Relaxed structures: In0.625Ga0.375As0.9375Sb0.0625/In0.375Al0.5Ga0.125As on InP(110)

Each layer is strained to the substrate's lattice, and an alloy is one quasirandom cell.

Bulk In0.375Al0.5Ga0.125As, strained in its (110) plane (8 Al, 16 As, 2 Ga and 6 In atoms), relaxed in r2SCAN+rVV10:
32
Lattice="8.3226 0 0 0 11.77 0 0 0 8.1709" pbc="T T T"
As 2.081 4.332 0.929
As 6.243 4.333 0.926
In 0.002 5.927 0.991
In 4.161 5.926 0.992
As 2.188 10.224 1.009
As 6.13 10.221 1.011
Al 4.16 11.707 0.986
In 8.322 11.708 0.977
As 4.162 1.25 3.062
In 2.116 2.877 3.097
In 6.205 2.883 3.098
As 0 7.539 3.066
Ga 2.113 8.874 3.101
Al 6.213 8.874 3.099
As 8.321 1.362 3.165
As 4.164 7.428 3.17
In 0 5.926 5.137
Al 4.159 5.93 5.14
As 2.082 10.333 5.13
As 6.242 10.331 5.124
Al 0.001 11.721 5.141
Al 4.162 11.713 5.138
As 2.188 4.445 5.198
As 6.13 4.448 5.204
As 8.321 1.536 7.037
As 4.161 7.475 7.041
As 4.166 1.426 7.145
Ga 2.114 2.889 7.113
Al 6.212 2.894 7.115
As 8.321 7.588 7.15
Al 2.11 8.868 7.122
Al 6.211 8.873 7.121

A superlattice of the two layers (16 Al, 62 As, 16 Ga, 32 In and 2 Sb atoms), relaxed in r2SCAN:
128
Lattice="8.3226 0 0 0 11.77 0 0 0 33.302" pbc="T T T"
As 2.085 10.228 0.941
As 2.078 4.296 0.992
As 6.244 4.254 1.003
In 4.18 5.867 0.997
In 4.179 11.76 1.025
In 8.303 11.757 0.982
In 8.302 5.877 1.054
As 6.236 10.159 1.061
As 4.265 7.419 3.112
As 0.002 1.291 3.246
In 2.079 2.868 3.199
In 6.242 2.862 3.247
As 8.217 7.419 3.182
In 2.086 8.866 3.185
Ga 6.235 8.862 3.173
As 4.158 1.302 3.298
As 2.09 4.489 5.24
Ga 8.296 11.616 5.22
In 4.196 5.991 5.28
In 8.275 5.955 5.338
As 6.228 10.234 5.272
Ga 4.198 11.699 5.333
As 6.215 4.366 5.397
As 2.1 10.339 5.381
As 4.259 1.415 7.321
Sb 8.233 1.42 7.295
Ga 6.152 2.95 7.379
In 2.173 2.982 7.357
As 0 7.537 7.41
As 4.159 7.535 7.385
Ga 2.081 8.886 7.385
Ga 6.24 8.873 7.384
As 6.217 4.296 9.436
As 2.09 4.418 9.539
In 8.276 5.926 9.49
In 4.195 5.954 9.49
As 6.224 10.096 9.542
As 2.103 10.189 9.451
In 4.196 11.725 9.517
In 8.295 11.647 9.574
As 0.001 1.316 11.74
In 2.082 2.892 11.678
In 6.234 2.882 11.682
As 4.271 7.413 11.653
As 8.208 7.405 11.663
In 2.089 8.841 11.701
Ga 6.229 8.841 11.672
As 4.155 1.315 11.771
As 6.227 10.268 13.73
Ga 8.292 11.647 13.715
As 2.088 4.466 13.756
In 8.268 5.939 13.824
In 4.197 5.962 13.795
Ga 4.196 11.724 13.824
As 6.21 4.33 13.878
As 2.097 10.369 13.866
Sb 8.235 1.411 15.814
As 8.321 7.599 15.847
Ga 6.225 8.922 15.84
As 4.258 1.329 15.903
In 2.195 2.942 15.857
Ga 6.134 2.925 15.878
As 4.159 7.564 15.856
Ga 2.095 8.931 15.881
As 6.214 4.387 17.852
In 8.299 5.989 17.913
Al 4.184 11.68 17.948
As 2.094 4.467 17.973
In 4.176 6.026 17.986
As 2.202 10.208 17.994
As 6.123 10.17 17.988
In 8.311 11.608 18.074
As 4.164 1.265 20
In 6.201 2.911 20.024
As 8.319 7.553 20.028
In 2.123 2.906 20.068
Ga 2.124 8.87 20.083
Al 6.212 8.87 20.094
As 8.322 1.395 20.161
As 4.176 7.447 20.197
In 0.003 5.927 22.093
Al 4.165 5.929 22.136
As 2.082 10.355 22.096
As 6.247 10.359 22.097
Al 4.164 11.735 22.09
Al 0.003 11.751 22.132
As 2.193 4.45 22.188
As 6.134 4.448 22.16
As 0.001 1.551 24.032
As 4.165 7.49 24.023
As 4.169 1.439 24.103
Ga 2.117 2.9 24.104
Al 6.216 2.905 24.082
As 0 7.597 24.106
Al 2.111 8.881 24.084
Al 6.215 8.889 24.091
As 2.084 4.345 26.087
As 6.244 4.343 26.068
In 0.001 5.942 26.129
In 4.164 5.939 26.144
As 2.19 10.239 26.137
Al 4.164 11.717 26.11
In 8.321 11.717 26.132
As 6.132 10.231 26.157
As 4.164 1.252 28.185
In 6.205 2.89 28.244
As 0 7.563 28.201
Ga 2.115 8.89 28.226
Al 6.213 8.892 28.25
As 8.32 1.366 28.323
In 2.118 2.881 28.251
As 4.167 7.447 28.314
As 2.185 4.475 30.334
As 6.135 4.479 30.337
In 0.001 5.943 30.263
Al 4.16 5.951 30.281
As 2.081 10.328 30.264
As 6.242 10.327 30.297
Al 0.001 11.721 30.295
Al 4.161 11.714 30.26
As 4.168 1.527 32.174
As 8.317 1.563 32.169
Al 6.227 2.927 32.242
As 4.163 7.464 32.205
Al 2.095 8.841 32.24
Ga 2.096 2.93 32.252
As 8.322 7.538 32.325
Al 6.228 8.843 32.286
